Relaxed surfaces of GeRhO4 (Cmmm)

Miller indices refer to the conventional cell with roughly a = 6.3 Å, b = 6.3 Å, c = 3.0 Å. A slab's termination, or an adsorbate's site, needn't be the most stable one. Unless it was free, the lattice is the bulk crystal's, which may come from another functional.

A (010) slab (6 Ge, 24 O and 6 Rh atoms), relaxed in r2SCAN:
36
Lattice="2.9793 0 0 0 12.6801 0 0 0 23.1949" pbc="T T F"
O 0 3.157 7.145
O 0 9.498 7.145
O 1.49 1.132 8.237
O 1.49 5.174 8.245
O 1.49 7.472 8.237
O 1.49 11.514 8.245
Rh 1.49 3.152 8.342
Rh 1.49 9.493 8.342
Ge 0 6.323 8.552
Ge 0 12.663 8.552
O 0 3.15 9.677
O 0 9.49 9.677
O 0 6.328 10.313
O 0 12.668 10.313
O 1.49 1.964 11.6
Ge 0 3.152 11.597
O 1.49 4.34 11.595
Rh 1.49 6.322 11.597
O 1.49 8.304 11.6
Ge 0 9.492 11.597
O 1.49 10.68 11.595
Rh 1.49 12.662 11.597
O 0 6.316 12.882
O 0 12.656 12.882
O 0 3.154 13.518
O 0 9.494 13.517
Ge 0 6.321 14.643
Ge 0 12.661 14.643
Rh 1.49 3.152 14.853
Rh 1.49 9.492 14.853
O 1.49 1.13 14.95
O 1.49 5.173 14.958
O 1.49 7.47 14.95
O 1.49 11.513 14.958
O 0 3.147 16.05
O 0 9.487 16.05

A (010) slab with O added as an adsorbate (18 Ge, 73 O and 18 Rh atoms, net moment 0.9 μB), relaxed in r2SCAN with the first 66 atoms held:
109
Lattice="8.938 0 0 0 12.6801 0 0 0 23.1949" pbc="T T F"
O 0 3.157 5.895
O 2.979 3.157 5.895
O 5.959 3.157 5.895
O 0 9.498 5.895
O 2.979 9.498 5.895
O 5.959 9.498 5.895
O 1.49 1.132 6.987
O 4.469 1.132 6.987
O 7.448 1.132 6.987
O 1.49 5.174 6.995
O 4.469 5.174 6.995
O 7.448 5.174 6.995
O 1.49 7.472 6.987
O 4.469 7.472 6.987
O 7.448 7.472 6.987
O 1.49 11.514 6.995
O 4.469 11.514 6.995
O 7.448 11.514 6.995
Rh 1.49 3.152 7.092
Rh 4.469 3.152 7.092
Rh 7.448 3.152 7.092
Rh 1.49 9.493 7.092
Rh 4.469 9.493 7.092
Rh 7.448 9.493 7.092
Ge 0 6.323 7.302
Ge 2.979 6.323 7.302
Ge 5.959 6.323 7.302
Ge 0 12.663 7.302
Ge 2.979 12.663 7.302
Ge 5.959 12.663 7.302
O 0 3.15 8.427
O 2.979 3.15 8.427
O 5.959 3.15 8.427
O 0 9.49 8.427
O 2.979 9.49 8.427
O 5.959 9.49 8.427
O 0 6.328 9.063
O 2.979 6.328 9.063
O 5.959 6.328 9.063
O 0 12.668 9.063
O 2.979 12.668 9.063
O 5.959 12.668 9.063
Ge 0 3.152 10.347
Ge 2.979 3.152 10.347
Ge 5.959 3.152 10.347
O 1.49 4.34 10.345
O 4.469 4.34 10.345
O 7.448 4.34 10.345
Rh 1.49 6.322 10.347
Rh 4.469 6.322 10.347
Rh 7.448 6.322 10.347
Ge 0 9.492 10.347
Ge 2.979 9.492 10.347
Ge 5.959 9.492 10.347
O 1.49 10.68 10.345
O 4.469 10.68 10.345
O 7.448 10.68 10.345
Rh 1.49 12.662 10.347
Rh 4.469 12.662 10.347
Rh 7.448 12.662 10.347
O 1.49 1.964 10.35
O 4.469 1.964 10.35
O 7.448 1.964 10.35
O 1.49 8.304 10.35
O 4.469 8.304 10.35
O 7.448 8.304 10.35
O 2.996 6.401 11.589
O 5.942 6.401 11.589
O 0 12.67 11.641
O 2.976 12.659 11.642
O 5.962 12.659 11.642
O 0 6.341 11.662
O 2.988 2.978 12.244
O 5.95 2.978 12.244
O 0 3.108 12.262
O 0 9.443 12.272
O 2.977 9.463 12.271
O 5.961 9.463 12.271
O 1.629 5.086 13.325
O 7.309 5.086 13.325
Ge 2.998 6.316 13.354
Ge 5.94 6.316 13.354
Ge 0 12.639 13.411
Ge 2.968 12.647 13.411
Ge 5.97 12.647 13.411
Ge 0 6.133 13.523
Rh 4.469 3.124 13.58
Rh 1.541 3.168 13.552
Rh 7.397 3.168 13.552
O 4.469 5.159 13.615
Rh 1.485 9.424 13.611
Rh 7.453 9.424 13.611
Rh 4.469 9.478 13.601
O 4.469 7.46 13.694
O 1.486 11.47 13.682
O 4.469 11.495 13.698
O 7.452 11.47 13.682
O 1.467 1.114 13.795
O 4.469 1.109 13.753
O 7.471 1.114 13.795
O 1.503 7.372 13.782
O 7.435 7.372 13.782
O 2.988 3.212 14.782
O 5.949 3.212 14.782
O 0 3.705 14.819
O 0 9.436 14.812
O 2.98 9.471 14.796
O 5.958 9.471 14.796
O 0 5.065 15.189

A (010) slab with O added as an adsorbate (18 Ge, 73 O and 18 Rh atoms, net moment 2 μB), relaxed in r2SCAN with the first 66 atoms held:
109
Lattice="8.938 0 0 0 12.6801 0 0 0 23.1949" pbc="T T F"
O 0 3.157 5.895
O 2.979 3.157 5.895
O 5.959 3.157 5.895
O 0 9.498 5.895
O 2.979 9.498 5.895
O 5.959 9.498 5.895
O 1.49 1.132 6.987
O 4.469 1.132 6.987
O 7.448 1.132 6.987
O 1.49 5.174 6.995
O 4.469 5.174 6.995
O 7.448 5.174 6.995
O 1.49 7.472 6.987
O 4.469 7.472 6.987
O 7.448 7.472 6.987
O 1.49 11.514 6.995
O 4.469 11.514 6.995
O 7.448 11.514 6.995
Rh 1.49 3.152 7.092
Rh 4.469 3.152 7.092
Rh 7.448 3.152 7.092
Rh 1.49 9.493 7.092
Rh 4.469 9.493 7.092
Rh 7.448 9.493 7.092
Ge 0 6.323 7.302
Ge 2.979 6.323 7.302
Ge 5.959 6.323 7.302
Ge 0 12.663 7.302
Ge 2.979 12.663 7.302
Ge 5.959 12.663 7.302
O 0 3.15 8.427
O 2.979 3.15 8.427
O 5.959 3.15 8.427
O 0 9.49 8.427
O 2.979 9.49 8.427
O 5.959 9.49 8.427
O 0 6.328 9.063
O 2.979 6.328 9.063
O 5.959 6.328 9.063
O 0 12.668 9.063
O 2.979 12.668 9.063
O 5.959 12.668 9.063
Ge 0 3.152 10.347
Ge 2.979 3.152 10.347
Ge 5.959 3.152 10.347
O 1.49 4.34 10.345
O 4.469 4.34 10.345
O 7.448 4.34 10.345
Rh 1.49 6.322 10.347
Rh 4.469 6.322 10.347
Rh 7.448 6.322 10.347
Ge 0 9.492 10.347
Ge 2.979 9.492 10.347
Ge 5.959 9.492 10.347
O 1.49 10.68 10.345
O 4.469 10.68 10.345
O 7.448 10.68 10.345
Rh 1.49 12.662 10.347
Rh 4.469 12.662 10.347
Rh 7.448 12.662 10.347
O 1.49 1.964 10.35
O 4.469 1.964 10.35
O 7.448 1.964 10.35
O 1.49 8.304 10.35
O 4.469 8.304 10.35
O 7.448 8.304 10.35
O 0 6.327 11.635
O 2.977 6.312 11.631
O 5.96 6.312 11.631
O 0 12.647 11.635
O 2.977 12.661 11.631
O 5.961 12.661 11.631
O 2.95 9.496 12.227
O 5.988 9.496 12.227
O 0 3.156 12.266
O 2.98 3.155 12.27
O 5.957 3.155 12.27
O 0 9.494 12.367
Ge 0 6.329 13.393
Ge 2.981 6.318 13.393
Ge 5.957 6.318 13.393
Ge 0 12.655 13.393
Ge 2.98 12.666 13.393
Ge 5.957 12.666 13.392
Rh 4.469 9.493 13.547
Rh 1.484 3.153 13.601
Rh 4.468 3.153 13.606
Rh 7.452 3.153 13.601
O 1.485 1.13 13.696
O 4.469 1.131 13.712
O 7.452 1.13 13.695
O 1.485 5.176 13.703
O 4.469 5.174 13.719
O 7.452 5.176 13.702
O 1.508 7.474 13.724
O 4.469 7.472 13.666
O 7.43 7.474 13.724
Rh 1.565 9.492 13.656
Rh 7.373 9.493 13.657
O 1.507 11.512 13.732
O 4.469 11.513 13.673
O 7.43 11.512 13.732
O -0.001 3.15 14.805
O 2.976 3.149 14.797
O 5.961 3.149 14.797
O 3.075 9.49 14.804
O 5.862 9.49 14.805
O 0.649 9.49 15.36
O 8.288 9.491 15.361

A (010) slab (18 Ge, 72 O and 18 Rh atoms), relaxed in r2SCAN with the first 66 atoms held:
108
Lattice="8.938 0 0 0 12.6801 0 0 0 23.1949" pbc="T T F"
O 0 3.157 5.895
O 2.979 3.157 5.895
O 5.959 3.157 5.895
O 0 9.498 5.895
O 2.979 9.498 5.895
O 5.959 9.498 5.895
O 1.49 1.132 6.987
O 4.469 1.132 6.987
O 7.448 1.132 6.987
O 1.49 5.174 6.995
O 4.469 5.174 6.995
O 7.448 5.174 6.995
O 1.49 7.472 6.987
O 4.469 7.472 6.987
O 7.448 7.472 6.987
O 1.49 11.514 6.995
O 4.469 11.514 6.995
O 7.448 11.514 6.995
Rh 1.49 3.152 7.092
Rh 4.469 3.152 7.092
Rh 7.448 3.152 7.092
Rh 1.49 9.493 7.092
Rh 4.469 9.493 7.092
Rh 7.448 9.493 7.092
Ge 0 6.323 7.302
Ge 2.979 6.323 7.302
Ge 5.959 6.323 7.302
Ge 0 12.663 7.302
Ge 2.979 12.663 7.302
Ge 5.959 12.663 7.302
O 0 3.15 8.427
O 2.979 3.15 8.427
O 5.959 3.15 8.427
O 0 9.49 8.427
O 2.979 9.49 8.427
O 5.959 9.49 8.427
O 0 6.328 9.063
O 2.979 6.328 9.063
O 5.959 6.328 9.063
O 0 12.668 9.063
O 2.979 12.668 9.063
O 5.959 12.668 9.063
Ge 0 3.152 10.347
Ge 2.979 3.152 10.347
Ge 5.959 3.152 10.347
O 1.49 4.34 10.345
O 4.469 4.34 10.345
O 7.448 4.34 10.345
Rh 1.49 6.322 10.347
Rh 4.469 6.322 10.347
Rh 7.448 6.322 10.347
Ge 0 9.492 10.347
Ge 2.979 9.492 10.347
Ge 5.959 9.492 10.347
O 1.49 10.68 10.345
O 4.469 10.68 10.345
O 7.448 10.68 10.345
Rh 1.49 12.662 10.347
Rh 4.469 12.662 10.347
Rh 7.448 12.662 10.347
O 1.49 1.964 10.35
O 4.469 1.964 10.35
O 7.448 1.964 10.35
O 1.49 8.304 10.35
O 4.469 8.304 10.35
O 7.448 8.304 10.35
O 0 6.314 11.631
O 2.979 6.315 11.632
O 5.959 6.315 11.632
O 0 12.655 11.632
O 2.979 12.655 11.632
O 5.959 12.655 11.632
O 0 3.158 12.268
O 2.98 3.157 12.271
O 5.958 3.157 12.271
O 0 9.495 12.267
O 2.98 9.495 12.268
O 5.958 9.495 12.268
Ge 0 6.32 13.393
Ge 2.978 6.319 13.394
Ge 5.96 6.319 13.394
Ge 0 12.66 13.394
Ge 2.979 12.66 13.394
Ge 5.959 12.66 13.394
Rh 1.487 3.15 13.605
Rh 7.451 3.15 13.605
Rh 4.469 3.15 13.606
Rh 1.488 9.491 13.603
Rh 4.469 9.49 13.603
Rh 7.45 9.491 13.603
O 1.489 1.129 13.698
O 4.469 1.129 13.7
O 7.449 1.129 13.698
O 1.488 5.173 13.713
O 4.469 5.172 13.709
O 7.45 5.173 13.713
O 1.489 7.471 13.697
O 4.469 7.469 13.7
O 7.449 7.471 13.697
O 1.489 11.512 13.711
O 4.469 11.511 13.71
O 7.449 11.512 13.711
O 0 3.144 14.806
O 2.978 3.144 14.8
O 5.96 3.144 14.8
O 0 9.484 14.802
O 2.979 9.483 14.797
O 5.959 9.483 14.797

A (010) slab with O2H added as an adsorbate (18 Ge, 1 H, 74 O and 18 Rh atoms, net moment 1.1 μB), relaxed in r2SCAN with the first 66 atoms held:
111
Lattice="8.938 0 0 0 12.6801 0 0 0 23.1949" pbc="T T F"
O 0 3.157 5.895
O 2.979 3.157 5.895
O 5.959 3.157 5.895
O 0 9.498 5.895
O 2.979 9.498 5.895
O 5.959 9.498 5.895
O 1.49 1.132 6.987
O 4.469 1.132 6.987
O 7.448 1.132 6.987
O 1.49 5.174 6.995
O 4.469 5.174 6.995
O 7.448 5.174 6.995
O 1.49 7.472 6.987
O 4.469 7.472 6.987
O 7.448 7.472 6.987
O 1.49 11.514 6.995
O 4.469 11.514 6.995
O 7.448 11.514 6.995
Rh 1.49 3.152 7.092
Rh 4.469 3.152 7.092
Rh 7.448 3.152 7.092
Rh 1.49 9.493 7.092
Rh 4.469 9.493 7.092
Rh 7.448 9.493 7.092
Ge 0 6.323 7.302
Ge 2.979 6.323 7.302
Ge 5.959 6.323 7.302
Ge 0 12.663 7.302
Ge 2.979 12.663 7.302
Ge 5.959 12.663 7.302
O 0 3.15 8.427
O 2.979 3.15 8.427
O 5.959 3.15 8.427
O 0 9.49 8.427
O 2.979 9.49 8.427
O 5.959 9.49 8.427
O 0 6.328 9.063
O 2.979 6.328 9.063
O 5.959 6.328 9.063
O 0 12.668 9.063
O 2.979 12.668 9.063
O 5.959 12.668 9.063
Ge 0 3.152 10.347
Ge 2.979 3.152 10.347
Ge 5.959 3.152 10.347
O 1.49 4.34 10.345
O 4.469 4.34 10.345
O 7.448 4.34 10.345
Rh 1.49 6.322 10.347
Rh 4.469 6.322 10.347
Rh 7.448 6.322 10.347
Ge 0 9.492 10.347
Ge 2.979 9.492 10.347
Ge 5.959 9.492 10.347
O 1.49 10.68 10.345
O 4.469 10.68 10.345
O 7.448 10.68 10.345
Rh 1.49 12.662 10.347
Rh 4.469 12.662 10.347
Rh 7.448 12.662 10.347
O 1.49 1.964 10.35
O 4.469 1.964 10.35
O 7.448 1.964 10.35
O 1.49 8.304 10.35
O 4.469 8.304 10.35
O 7.448 8.304 10.35
O 0 6.313 11.631
O 2.979 6.317 11.632
O 5.959 6.313 11.631
O 2.979 12.649 11.635
O 0.002 12.651 11.634
O 5.957 12.651 11.634
O 2.979 3.162 12.267
O 5.959 3.163 12.269
O 8.937 3.164 12.269
O 0.002 9.513 12.263
O 2.98 9.503 12.28
O 5.957 9.513 12.263
Ge 0 6.329 13.392
Ge 2.98 6.336 13.393
Ge 5.959 6.329 13.392
Ge 0 12.668 13.395
Ge 2.979 12.671 13.392
Ge 5.958 12.668 13.395
Rh 1.491 3.162 13.602
Rh 4.467 3.162 13.602
Rh 7.448 3.16 13.604
Rh 1.469 9.494 13.592
Rh 4.491 9.494 13.592
Rh 7.449 9.503 13.594
O 1.488 1.138 13.69
O 4.47 1.138 13.69
O 7.448 1.138 13.699
O 1.491 5.184 13.715
O 4.467 5.184 13.715
O 7.448 5.181 13.715
O 1.484 7.484 13.688
O 4.475 7.484 13.688
O 7.448 7.48 13.69
O 1.496 11.514 13.745
O 4.464 11.514 13.744
O 7.449 11.522 13.717
O 0 3.15 14.8
O 2.979 3.15 14.805
O 5.958 3.15 14.8
O 5.969 9.495 14.794
O 8.929 9.495 14.794
O 2.98 9.389 14.951
H 2.979 10.133 15.567
O 2.987 0.279 16.36
O 2.945 11.927 16.982

A (010) slab with O2H added as an adsorbate (18 Ge, 1 H, 74 O and 18 Rh atoms, net moment 1.1 μB), relaxed in r2SCAN with the first 66 atoms held:
111
Lattice="8.938 0 0 0 12.6801 0 0 0 23.1949" pbc="T T F"
O 0 3.157 5.895
O 2.979 3.157 5.895
O 5.959 3.157 5.895
O 0 9.498 5.895
O 2.979 9.498 5.895
O 5.959 9.498 5.895
O 1.49 1.132 6.987
O 4.469 1.132 6.987
O 7.448 1.132 6.987
O 1.49 5.174 6.995
O 4.469 5.174 6.995
O 7.448 5.174 6.995
O 1.49 7.472 6.987
O 4.469 7.472 6.987
O 7.448 7.472 6.987
O 1.49 11.514 6.995
O 4.469 11.514 6.995
O 7.448 11.514 6.995
Rh 1.49 3.152 7.092
Rh 4.469 3.152 7.092
Rh 7.448 3.152 7.092
Rh 1.49 9.493 7.092
Rh 4.469 9.493 7.092
Rh 7.448 9.493 7.092
Ge 0 6.323 7.302
Ge 2.979 6.323 7.302
Ge 5.959 6.323 7.302
Ge 0 12.663 7.302
Ge 2.979 12.663 7.302
Ge 5.959 12.663 7.302
O 0 3.15 8.427
O 2.979 3.15 8.427
O 5.959 3.15 8.427
O 0 9.49 8.427
O 2.979 9.49 8.427
O 5.959 9.49 8.427
O 0 6.328 9.063
O 2.979 6.328 9.063
O 5.959 6.328 9.063
O 0 12.668 9.063
O 2.979 12.668 9.063
O 5.959 12.668 9.063
Ge 0 3.152 10.347
Ge 2.979 3.152 10.347
Ge 5.959 3.152 10.347
O 1.49 4.34 10.345
O 4.469 4.34 10.345
O 7.448 4.34 10.345
Rh 1.49 6.322 10.347
Rh 4.469 6.322 10.347
Rh 7.448 6.322 10.347
Ge 0 9.492 10.347
Ge 2.979 9.492 10.347
Ge 5.959 9.492 10.347
O 1.49 10.68 10.345
O 4.469 10.68 10.345
O 7.448 10.68 10.345
Rh 1.49 12.662 10.347
Rh 4.469 12.662 10.347
Rh 7.448 12.662 10.347
O 1.49 1.964 10.35
O 4.469 1.964 10.35
O 7.448 1.964 10.35
O 1.49 8.304 10.35
O 4.469 8.304 10.35
O 7.448 8.304 10.35
O 0.001 6.314 11.633
O 2.98 6.318 11.632
O 5.959 6.319 11.63
O 0.001 12.659 11.633
O 2.979 12.656 11.633
O 5.958 12.653 11.63
O 2.981 3.147 12.269
O 5.957 3.143 12.252
O 0.005 3.155 12.28
O 0 9.495 12.268
O 2.979 9.495 12.269
O 5.959 9.495 12.269
Ge 0.004 6.32 13.395
Ge 2.983 6.316 13.394
Ge 5.96 6.322 13.392
Ge -0.001 12.669 13.395
Ge 2.979 12.658 13.395
Ge 5.961 12.663 13.392
Rh 1.523 3.149 13.598
Rh 4.474 3.142 13.595
Rh 7.431 3.163 13.581
Rh 1.487 9.492 13.603
Rh 4.469 9.491 13.603
Rh 7.45 9.494 13.604
O 1.493 1.136 13.711
O 4.47 1.126 13.702
O 7.449 1.142 13.694
O 1.501 5.166 13.702
O 4.477 5.166 13.7
O 7.445 5.173 13.703
O 1.49 7.468 13.702
O 4.47 7.468 13.703
O 7.451 7.472 13.699
O 1.486 11.516 13.708
O 4.47 11.511 13.706
O 7.45 11.518 13.712
O 5.964 3.118 14.811
O 3.002 3.151 14.801
O 0 9.487 14.804
O 2.979 9.487 14.797
O 5.959 9.487 14.799
O 8.935 3.286 14.919
O 8.858 2.236 15.942
H 7.081 2.615 16.396
O 7.935 2.707 16.872

A (010) slab with O2H added as an adsorbate (18 Ge, 1 H, 74 O and 18 Rh atoms, net moment 1.1 μB), relaxed in r2SCAN with the first 66 atoms held:
111
Lattice="8.938 0 0 0 12.6801 0 0 0 23.1949" pbc="T T F"
O 0 3.157 5.895
O 2.979 3.157 5.895
O 5.959 3.157 5.895
O 0 9.498 5.895
O 2.979 9.498 5.895
O 5.959 9.498 5.895
O 1.49 1.132 6.987
O 4.469 1.132 6.987
O 7.448 1.132 6.987
O 1.49 5.174 6.995
O 4.469 5.174 6.995
O 7.448 5.174 6.995
O 1.49 7.472 6.987
O 4.469 7.472 6.987
O 7.448 7.472 6.987
O 1.49 11.514 6.995
O 4.469 11.514 6.995
O 7.448 11.514 6.995
Rh 1.49 3.152 7.092
Rh 4.469 3.152 7.092
Rh 7.448 3.152 7.092
Rh 1.49 9.493 7.092
Rh 4.469 9.493 7.092
Rh 7.448 9.493 7.092
Ge 0 6.323 7.302
Ge 2.979 6.323 7.302
Ge 5.959 6.323 7.302
Ge 0 12.663 7.302
Ge 2.979 12.663 7.302
Ge 5.959 12.663 7.302
O 0 3.15 8.427
O 2.979 3.15 8.427
O 5.959 3.15 8.427
O 0 9.49 8.427
O 2.979 9.49 8.427
O 5.959 9.49 8.427
O 0 6.328 9.063
O 2.979 6.328 9.063
O 5.959 6.328 9.063
O 0 12.668 9.063
O 2.979 12.668 9.063
O 5.959 12.668 9.063
Ge 0 3.152 10.347
Ge 2.979 3.152 10.347
Ge 5.959 3.152 10.347
O 1.49 4.34 10.345
O 4.469 4.34 10.345
O 7.448 4.34 10.345
Rh 1.49 6.322 10.347
Rh 4.469 6.322 10.347
Rh 7.448 6.322 10.347
Ge 0 9.492 10.347
Ge 2.979 9.492 10.347
Ge 5.959 9.492 10.347
O 1.49 10.68 10.345
O 4.469 10.68 10.345
O 7.448 10.68 10.345
Rh 1.49 12.662 10.347
Rh 4.469 12.662 10.347
Rh 7.448 12.662 10.347
O 1.49 1.964 10.35
O 4.469 1.964 10.35
O 7.448 1.964 10.35
O 1.49 8.304 10.35
O 4.469 8.304 10.35
O 7.448 8.304 10.35
O -0.001 6.325 11.639
O 2.98 6.325 11.628
O 5.956 6.332 11.622
O 0 12.661 11.633
O 2.98 12.654 11.632
O 5.959 12.655 11.632
O 2.984 3.148 12.256
O 5.961 3.144 12.259
O 8.936 3.143 12.286
O 2.978 9.491 12.27
O 5.959 9.487 12.27
O 8.937 9.486 12.269
Ge 0 6.292 13.409
Ge 2.974 6.32 13.389
Ge 5.95 6.322 13.378
Ge 0.001 12.66 13.395
Ge 2.98 12.66 13.394
Ge 5.959 12.658 13.394
Rh 1.524 3.147 13.591
Rh 7.413 3.143 13.596
Rh 4.47 3.154 13.595
O 7.417 5.153 13.638
Rh 1.484 9.484 13.606
Rh 4.468 9.49 13.603
Rh 7.452 9.482 13.607
O 1.498 1.13 13.706
O 4.472 1.131 13.7
O 7.441 1.128 13.715
O 1.504 5.155 13.67
O 4.465 5.174 13.698
O 7.448 7.45 13.734
O 1.485 7.456 13.715
O 4.465 7.471 13.698
O 1.487 11.508 13.705
O 4.469 11.511 13.71
O 7.45 11.506 13.701
O 2.998 3.15 14.798
O 5.941 3.176 14.809
O 0 9.484 14.81
O 2.978 9.486 14.797
O 5.958 9.483 14.8
O 0.016 3.037 14.923
O 8.757 5.108 16.036
O 0.087 3.702 16.17
H 7.794 5.115 16.166
